Relaxed structures: In on InAlAs2(110)

The contact is strained to fit the semiconductor's face, in one or more orientations, and the learned potential PET-MAD chose the terminations. DFT then relaxed each cell, with the semiconductor's middle held.

A periodic cell with two interfaces (Al18As39In56), relaxed in r2SCAN:
113
Lattice="0 5.9013 0 -12.4669 0 0 2.2939 -0.4723 40.2039" pbc="T T T"
Al -8.311 0 1.039
Al -4.156 0 1.039
Al 0 0 1.039
As -10.389 1.348 1.039
As -6.233 1.348 1.039
As -2.078 1.348 1.039
In -10.389 2.951 3.117
In -6.233 2.951 3.117
In -2.078 2.951 3.117
As -8.311 4.554 3.117
As -4.156 4.554 3.117
As 0 4.554 3.117
Al -8.311 0 5.194
Al -4.156 0 5.194
Al 0 0 5.194
As -10.389 1.348 5.194
As -6.233 1.348 5.194
As -2.078 1.348 5.194
As 0.01 4.515 7.216
In -10.366 2.931 7.302
In -6.242 2.928 7.31
In -2.092 2.949 7.285
As -8.307 4.55 7.272
As -4.169 4.545 7.26
Al 0.014 -0.011 9.239
Al -4.16 0.004 9.322
Al -8.317 -0.024 9.361
As -10.387 1.344 9.409
As -6.246 1.333 9.414
As -2.066 1.327 9.356
As -4.143 4.477 11.318
As 0.007 4.525 11.254
As -8.316 4.509 11.419
In -2.042 2.893 11.48
In -10.408 2.902 11.569
In -6.229 2.887 11.554
In -0.055 0.483 13.131
In -4.125 5.47 13.782
In -8.289 5.709 13.821
In -6.096 1.746 14.153
In -2.538 1.995 14.181
In -10.222 2.016 14.343
In -1.454 4.747 15.312
In -10.822 4.866 15.484
In -7.669 3.652 15.898
In -4.512 3.524 16.04
In -0.411 1.929 16.264
In -5.862 0.279 16.91
In -10.112 2.307 17.475
In -2.742 5.469 17.828
In -8.749 5.577 18.102
In 0.504 5.256 18.279
In -3.767 2.249 18.62
In -7.063 2.599 18.707
In -0.748 2.554 19.174
In -5.423 4.854 19.924
In -9.902 3.84 20.431
In -2.184 5.072 20.778
In -11.202 0.976 20.926
In -8.116 0.799 21.05
In -5.13 1.663 21.247
In -1.784 1.988 22.047
In -7.414 3.815 22.256
In 0.286 4.288 22.419
In -4.231 4.22 22.807
In 0.706 1.442 23.937
In -8.59 1.582 23.947
In -4.039 1.321 24.04
In -9.875 4.749 24.275
In -1.689 5.454 24.457
In -6.417 5.539 24.587
In 0.243 2.413 26.593
In -3.95 2.52 26.602
In -8.116 2.436 26.679
As -1.82 4.054 26.735
As -10.182 4.055 26.843
As -6.062 4.076 26.788
As -3.939 0.886 28.698
As 0.211 0.877 28.738
As -8.092 0.861 28.778
Al -10.178 5.446 28.843
Al -6.016 5.43 28.825
Al -1.859 5.43 28.78
In -8.09 2.498 30.838
In -3.929 2.466 30.81
In 0.208 2.487 30.819
As -10.177 4.08 30.891
As -6 4.077 30.883
As -1.867 4.087 30.856
As -8.092 0.885 32.92
As -3.934 0.887 32.917
As 0.213 0.89 32.915
Al -10.175 5.442 32.946
Al -6.011 5.438 32.943
Al -1.861 5.433 32.935
In -8.095 2.478 35.009
In -3.94 2.478 35.009
In 0.216 2.478 35.009
As -10.173 4.081 35.009
As -6.017 4.081 35.009
As -1.862 4.081 35.009
As -8.095 0.875 37.087
As -3.94 0.875 37.087
As 0.216 0.875 37.087
Al -10.173 5.429 37.087
Al -6.017 5.429 37.087
Al -1.862 5.429 37.087
In -8.095 2.478 39.165
In -3.94 2.478 39.165
In 0.216 2.478 39.165
As -10.173 4.081 39.165
As -6.017 4.081 39.165
As -1.862 4.081 39.165

A periodic cell with two interfaces (Al24As52In80), relaxed in r2SCAN:
156
Lattice="4.1556 5.9013 0 -12.4669 5.9013 0 6.5729 -2.1565 42.299" pbc="T T T"
As -2.078 1.348 1.039
Al -8.311 5.901 1.039
Al -4.156 5.901 1.039
Al 0 5.901 1.039
Al 4.156 5.901 1.039
As -10.389 7.249 1.039
As -6.233 7.249 1.039
As -2.078 7.249 1.039
In -2.078 2.951 3.117
In 2.078 2.951 3.117
As -8.311 4.554 3.117
As -4.156 4.554 3.117
As 0 4.554 3.117
In -6.233 8.852 3.117
In -2.078 8.852 3.117
As -8.311 10.455 3.117
As -2.078 1.348 5.194
Al -8.311 5.901 5.194
Al -4.156 5.901 5.194
Al 0 5.901 5.194
Al 4.156 5.901 5.194
As -10.389 7.249 5.194
As -6.233 7.249 5.194
As -2.078 7.249 5.194
As -8.306 4.525 7.233
As -4.15 4.517 7.242
As 0.002 4.522 7.231
In -2.073 2.92 7.298
In 2.08 2.927 7.299
As 4.164 4.523 7.251
In -6.226 8.827 7.295
In -2.077 8.825 7.298
Al -8.314 5.87 9.284
Al -4.156 5.857 9.302
Al -0.006 5.854 9.288
Al 4.166 5.862 9.317
As -2.07 1.283 9.362
As 2.074 1.321 9.385
As -6.222 7.204 9.366
As -2.088 7.205 9.375
As -4.135 4.415 11.295
As 4.189 4.445 11.333
As -8.295 4.531 11.328
As 0.016 4.504 11.325
In -2.039 2.851 11.475
In 2.102 2.867 11.54
In -6.188 8.763 11.498
In -2.072 8.752 11.518
In -8.445 6.454 13.202
In -0.206 6.262 13.327
In -4.154 5.302 13.777
In 4.201 5.306 13.834
In -1.835 1.72 14.132
In -5.828 7.68 14.151
In -2.626 7.884 14.229
In 1.455 2.004 14.26
In -6.736 4.741 15.341
In -1.759 4.542 15.353
In 1.64 4.766 15.523
In -9.619 5.54 15.863
In 4.788 3.351 15.974
In -1.529 7.393 16.982
In -4.936 7.772 17.017
In -2.561 1.795 17.075
In -4.299 4.503 17.135
In 0.685 1.699 17.225
In -0.269 4.63 18.049
In 3.9 1.461 18.073
In 3.313 5.13 18.272
In 6.358 4.408 18.727
In -6.266 5.822 19.167
In -3.019 8.826 19.161
In 1.865 2.89 19.787
In -2.34 2.25 19.966
In -3.413 5.07 20.04
In -0.868 6.575 20.242
In 4.604 2.068 21.201
In -4.828 7.613 21.283
In 2.215 5.44 21.411
In 2.257 -0.005 21.472
In -7.391 4.543 21.811
In -0.046 2.092 21.867
In -4.636 3.036 22.104
In -0.237 5.119 23.037
In -3.192 5.599 23.097
In 4.318 4.402 23.19
In -5.957 7.447 24.051
In -2.754 8.464 24.216
In 7.151 4.471 24.299
In 3.396 1.587 24.353
In 0.931 7.771 24.418
In 0.024 2.369 24.778
In 4.152 5.599 25.903
In -3.919 6.03 25.968
In 0.125 5.4 26.066
In -7.2 5.628 26.087
In -5.284 3.357 26.482
In 2.342 3.431 26.452
In -2.182 3.649 26.58
In 6.611 4.436 27.22
In 0.35 0.691 28.674
In 4.447 0.713 28.705
In 0.322 6.542 28.733
In -3.814 6.811 28.677
As -1.769 2.283 28.841
As 2.393 2.336 28.877
As 6.504 2.409 28.936
As -1.662 8.276 28.89
As -3.803 5.143 30.761
As 4.494 -0.83 30.864
Al -1.781 3.701 30.867
Al 2.415 3.717 30.91
Al -5.86 3.78 30.898
As 0.317 5.011 30.858
As 4.474 5.085 30.854
Al 6.552 3.736 30.987
In 0.316 0.804 32.919
In 4.495 0.782 32.937
In -3.796 6.694 32.895
In 0.323 6.668 32.912
As -1.77 2.389 32.958
As 2.416 2.377 32.977
As 6.577 2.373 33.018
As -1.724 8.308 32.953
As 4.495 -0.809 35.026
Al -5.89 3.748 35.031
Al -1.752 3.745 35.029
Al 2.413 3.747 35.034
As -3.816 5.11 35.004
As 0.33 5.092 35.017
As 4.487 5.106 35.012
Al 6.567 3.756 35.051
In 0.34 0.794 37.105
In 4.495 0.794 37.105
As -1.738 2.397 37.105
As 2.417 2.397 37.105
As 6.573 2.397 37.105
In -3.816 6.695 37.105
In 0.34 6.695 37.105
As -1.738 8.298 37.105
As 4.495 -0.809 39.182
Al -5.894 3.745 39.182
Al -1.738 3.745 39.182
Al 2.417 3.745 39.182
Al 6.573 3.745 39.182
As -3.816 5.093 39.182
As 0.34 5.093 39.182
As 4.495 5.093 39.182
In 0.34 0.794 41.26
In 4.495 0.794 41.26
As -1.738 2.397 41.26
As 2.417 2.397 41.26
As 6.573 2.397 41.26
In -3.816 6.695 41.26
In 0.34 6.695 41.26
As -1.738 8.298 41.26

A periodic cell with two interfaces (Al24As52In78), relaxed in r2SCAN:
154
Lattice="8.3112 5.9013 0 -8.3112 5.9013 0 -1.4667 -4.6693 41.2594" pbc="T T T"
Al 0 0 1.039
As -2.078 1.348 1.039
Al -4.156 5.901 1.039
Al 0 5.901 1.039
Al 4.156 5.901 1.039
As -6.233 7.249 1.039
As -2.078 7.249 1.039
As 2.078 7.249 1.039
In -2.078 2.951 3.117
In 2.078 2.951 3.117
As -4.156 4.554 3.117
As 0 4.554 3.117
As 4.156 4.554 3.117
In -2.078 8.852 3.117
In 2.078 8.852 3.117
As 0 10.455 3.117
Al 0 0 5.194
As -2.078 1.348 5.194
As 2.078 1.348 5.194
Al -4.156 5.901 5.194
Al 0 5.901 5.194
Al 4.156 5.901 5.194
As -2.078 7.249 5.194
As 2.078 7.249 5.194
As -4.173 4.523 7.244
As 0.008 4.525 7.235
In -2.082 2.937 7.296
In 2.072 2.913 7.315
As 4.14 4.539 7.258
In 2.073 8.81 7.322
In -2.084 8.856 7.279
As 0.005 10.438 7.259
Al -0.028 -0.046 9.344
Al -4.177 5.874 9.299
Al -0.002 5.874 9.287
Al 4.163 5.875 9.333
As -2.089 7.203 9.309
As -2.087 1.337 9.394
As 2.045 1.321 9.429
As 2.087 7.228 9.444
As 4.231 4.423 11.328
As -0.015 4.547 11.345
As -8.398 4.42 11.362
As -4.209 4.6 11.399
In 2.07 2.938 11.541
In -2.125 2.982 11.454
In -6.243 2.912 11.6
In -2.083 8.567 11.578
In -0.585 6.39 13.215
In -3.665 6.484 13.277
In 0.151 0.035 13.526
In 4.261 5.571 13.727
In -2.162 1.894 14.093
In 1.968 7.593 14.236
In 2.198 2.051 14.294
In -2.145 4.696 15.232
In 4.884 3.155 15.565
In -7.264 4.196 15.79
In 2.036 4.908 15.773
In -0.812 7.673 16.077
In -1.729 -0.307 16.196
In -0.051 2.483 16.248
In -4.809 5.771 16.221
In -4.229 2.621 16.291
In -0.401 5.062 17.706
In 2.851 2.493 17.793
In 1.837 7.417 18.002
In 4.188 5.333 18.21
In 0.87 0.238 18.316
In -2.86 6.738 18.448
In -2.083 1.965 18.547
In -0.573 9.385 18.718
In -4.58 4.07 19.086
In 1.476 5.296 20.252
In 4.554 3.19 20.455
In -1.732 4.418 20.535
In 0.567 2.26 20.66
In -1.973 -0.059 20.865
In 3.015 0.497 21.009
In -0.871 7.363 21.038
In -6.892 3.569 21.232
In -4.096 2.135 21.474
In 2.56 3.762 22.799
In 6.673 3.746 22.962
In 1.755 6.918 23.048
In -1.475 2.271 23.06
In 0.729 0.082 23.194
In -3.195 6.737 23.16
In -0.601 5.164 23.445
In -4.737 4.146 23.685
In -3.678 0.042 23.876
In -7.601 3.308 24.878
In 0.81 2.887 25.051
In 4.584 3.143 25.096
In 2.823 0.728 25.38
In -1.333 7.213 25.677
In -5.176 1.765 25.886
In -2.069 1.83 25.962
In 0.654 -1.744 27.627
In -3.447 3.932 27.628
In 0.649 4.175 27.605
In 4.803 4.266 27.712
As 2.828 -0.269 27.84
As -1.405 -0.058 27.778
As 2.69 5.845 27.825
As -1.478 5.714 27.855
As 0.653 2.574 29.738
Al 2.742 1.23 29.819
As -7.7 2.591 29.775
As 4.795 2.608 29.773
Al -5.613 1.239 29.901
Al -1.431 1.214 29.879
As -3.514 2.548 29.879
Al -1.455 7.135 29.868
In 0.631 4.164 31.849
In -3.53 -1.71 31.88
In 0.631 -1.717 31.872
As -5.619 -0.122 31.947
As -1.442 -0.123 31.944
As 2.703 -0.1 31.908
In -3.53 4.206 31.902
As -1.441 5.786 31.93
Al -5.614 1.241 34.003
Al -1.456 1.242 34
Al 2.696 1.24 33.989
As -7.686 2.594 33.971
As -3.537 2.591 33.98
As 0.619 2.593 33.966
As 4.778 2.588 33.97
Al -1.45 7.141 33.996
In -3.544 -1.719 36.065
In 0.611 -1.719 36.065
As -5.622 -0.116 36.065
As -1.467 -0.116 36.065
As 2.689 -0.116 36.065
In -3.544 4.183 36.065
In 0.611 4.183 36.065
As -1.467 5.786 36.065
Al -5.622 1.232 38.143
Al -1.467 1.232 38.143
Al 2.689 1.232 38.143
As -7.7 2.58 38.143
As -3.544 2.58 38.143
As 0.611 2.58 38.143
As 4.767 2.58 38.143
Al -1.467 7.133 38.143
In -3.544 -1.719 40.221
In 0.611 -1.719 40.221
As -5.622 -0.116 40.221
As -1.467 -0.116 40.221
As 2.689 -0.116 40.221
In -3.544 4.183 40.221
In 0.611 4.183 40.221
As -1.467 5.786 40.221

A periodic cell with two interfaces (Al24As52In80), relaxed in r2SCAN:
156
Lattice="4.1556 5.9013 0 -12.4669 5.9013 0 2.3509 2.7984 42.1054" pbc="T T T"
As -2.078 1.348 1.039
Al -8.311 5.901 1.039
Al -4.156 5.901 1.039
Al 0 5.901 1.039
Al 4.156 5.901 1.039
As -10.389 7.249 1.039
As -6.233 7.249 1.039
As -2.078 7.249 1.039
In -2.078 2.951 3.117
In 2.078 2.951 3.117
As -8.311 4.554 3.117
As -4.156 4.554 3.117
As 0 4.554 3.117
In -6.233 8.852 3.117
In -2.078 8.852 3.117
As -8.311 10.455 3.117
Al -8.311 5.901 5.195
Al -4.156 5.901 5.195
Al 0 5.901 5.195
Al 4.156 5.901 5.195
As -10.389 7.249 5.195
As -6.233 7.249 5.195
As -2.078 7.249 5.195
As 2.078 7.249 5.195
As -4.169 10.42 7.237
In 2.056 2.93 7.287
In -2.068 2.966 7.272
As -4.15 4.56 7.253
As 0.005 4.57 7.258
In -6.264 8.837 7.295
In -2.073 8.855 7.286
As -8.341 10.435 7.253
Al -8.321 5.837 9.31
Al 4.097 5.875 9.32
Al -4.157 5.961 9.283
Al -0.003 5.988 9.278
As -10.416 7.154 9.314
As -6.273 7.231 9.377
As -2.085 7.317 9.415
As 2.082 7.307 9.385
As -4.182 4.635 11.327
As 0.05 4.591 11.263
As -8.386 10.33 11.31
In 2.003 2.831 11.387
In -2.088 3.085 11.426
As -4.208 10.37 11.369
In -6.296 8.738 11.549
In -2.047 8.852 11.605
In -8.687 6.083 13.449
In 0.504 5.764 13.6
In -4.045 5.96 13.627
In 3.646 5.267 13.802
In -11.132 7.571 13.931
In 2.411 8.013 14.053
In -6.335 7.709 14.236
In -1.624 7.712 14.21
In -1.731 4.808 15.397
In 1.653 3.91 15.804
In -5.031 4.273 15.87
In -4.051 8.468 16.017
In -7.596 9.647 16.054
In -7.69 5.625 16.283
In -6.447 12.359 16.658
In 2.602 7.877 16.986
In -0.614 7.472 17.315
In -2.973 5.582 17.984
In -5.736 6.866 18.293
In 1.507 5.357 18.393
In -8.699 8.096 18.414
In -5.205 9.924 18.811
In 0.611 2.486 18.983
In -2.167 9.489 19.012
In -8.012 11.106 19.207
In 1.294 8.841 19.642
In -0.954 5.416 20.253
In -8.164 6.268 20.858
In -4.959 5.485 20.994
In -3.898 8.211 21.435
In -9.435 9.349 21.443
In 2.085 6.502 21.505
In -0.86 8.122 21.678
In 5.052 7.144 21.78
In -6.32 10.071 21.843
In -2.834 4.255 22.796
In 0.321 4.338 22.815
In -6.759 5.545 23.5
In -8.079 8.372 23.977
In -2.327 6.949 24.052
In -5.076 8.093 24.301
In -5.902 11.836 24.321
In 0.708 7.506 24.431
In 3.766 7.665 24.522
In -4.353 5.184 25.541
In -8.634 10.793 25.673
In 0.401 4.784 25.794
In -3.739 10.279 25.925
In -10.293 8.316 26.257
In -1.456 8.523 26.424
In 2.046 9.175 26.709
In -6.401 9.115 26.847
In -3.84 5.736 28.394
In 0.357 5.699 28.543
In -3.884 11.535 28.501
In -8.004 11.554 28.474
As -5.983 7.283 28.74
As -1.73 7.283 28.725
As 2.404 7.348 28.678
As -5.935 13.174 28.689
As 0.292 4.114 30.647
As -8.039 10.032 30.649
As 0.288 10.08 30.582
Al -10.105 8.678 30.713
Al -1.776 8.713 30.722
Al 2.348 8.691 30.722
As -3.886 10 30.656
Al -5.971 8.658 30.767
In -3.864 5.748 32.702
In 0.288 5.741 32.722
In -8.038 11.649 32.724
In -3.878 11.625 32.726
As -5.958 7.324 32.818
As -1.782 7.349 32.774
As 2.356 7.354 32.787
As -5.948 13.234 32.776
As 0.278 4.153 34.82
Al -10.113 8.7 34.839
Al -1.797 8.704 34.842
Al 2.351 8.709 34.848
As -3.88 10.047 34.828
As -8.038 10.057 34.82
As 0.278 10.064 34.811
Al -5.961 8.706 34.855
In -3.883 5.749 36.911
In 0.273 5.749 36.911
As -5.96 7.352 36.911
As -1.805 7.352 36.911
As 2.351 7.352 36.911
In -8.038 11.65 36.911
In -3.883 11.65 36.911
As -5.96 13.253 36.911
As 0.273 4.146 38.989
Al -10.116 8.7 38.989
Al -5.96 8.7 38.989
Al -1.805 8.7 38.989
Al 2.351 8.7 38.989
As -8.038 10.047 38.989
As -3.883 10.047 38.989
As 0.273 10.047 38.989
In -3.883 5.749 41.066
In 0.273 5.749 41.066
As -5.96 7.352 41.066
As -1.805 7.352 41.066
As 2.351 7.352 41.066
In -8.038 11.65 41.066
In -3.883 11.65 41.066
As -5.96 13.253 41.066
